Relaxed crystal structures

Sr4CuFe3O12 (Im-3m), relaxed in r2SCAN+U:
{"group": "Im-3m", "cell": {"a": 7.696}, "sites": [["Sr", "8c", 0.25, 0.25, 0.25], ["Cu", "2a", 0, 0, 0], ["Fe", "6b", 0, 0.5, 0.5], ["O", "12d", 0.25, 0, 0.5], ["O", "12e", 0.2587, 0, 0]]}

Sr4CuFe3O12 (P4/mmm), relaxed in r2SCAN+U:
{"group": "P4/mmm", "cell": {"a": 7.696, "c": 3.833}, "sites": [["Sr", "4k", 0.2457, 0.2457, 0.5], ["Cu", "1a", 0, 0, 0], ["Fe", "1c", 0.5, 0.5, 0], ["Fe", "2f", 0, 0.5, 0], ["O", "1b", 0, 0, 0.5], ["O", "1d", 0.5, 0.5, 0.5], ["O", "2e", 0, 0.5, 0.5], ["O", "4l", 0.258, 0, 0], ["O", "4n", 0.2516, 0.5, 0]]}

CuCd2(PO4)2 (P21/c), relaxed in r2SCAN+U:
{"group": "P2_1/c", "cell": {"a": 8.621, "b": 11.926, "c": 6.16, "beta": 100.39}, "sites": [["Cd", "4e", 0.9499, 0.1233, 0.8321], ["Cu", "4e", 0.7092, 0.0831, 0.3243], ["Cd", "4e", 0.3465, 0.1804, 0.1334], ["P", "4e", 0.0734, 0.1338, 0.3902], ["P", "4e", 0.5957, 0.0875, 0.8037], ["O", "4e", 0.0833, 0.0684, 0.1767], ["O", "4e", 0.4703, 0.1752, 0.8279], ["O", "4e", 0.9056, 0.1821, 0.3896], ["O", "4e", 0.69, 0.1212, 0.6238], ["O", "4e", 0.1776, 0.2391, 0.3753], ["O", "4e", 0.7215, 0.0791, 0.0157], ["O", "4e", 0.1296, 0.0665, 0.5993], ["O", "4e", 0.5161, 0.9709, 0.748]]}
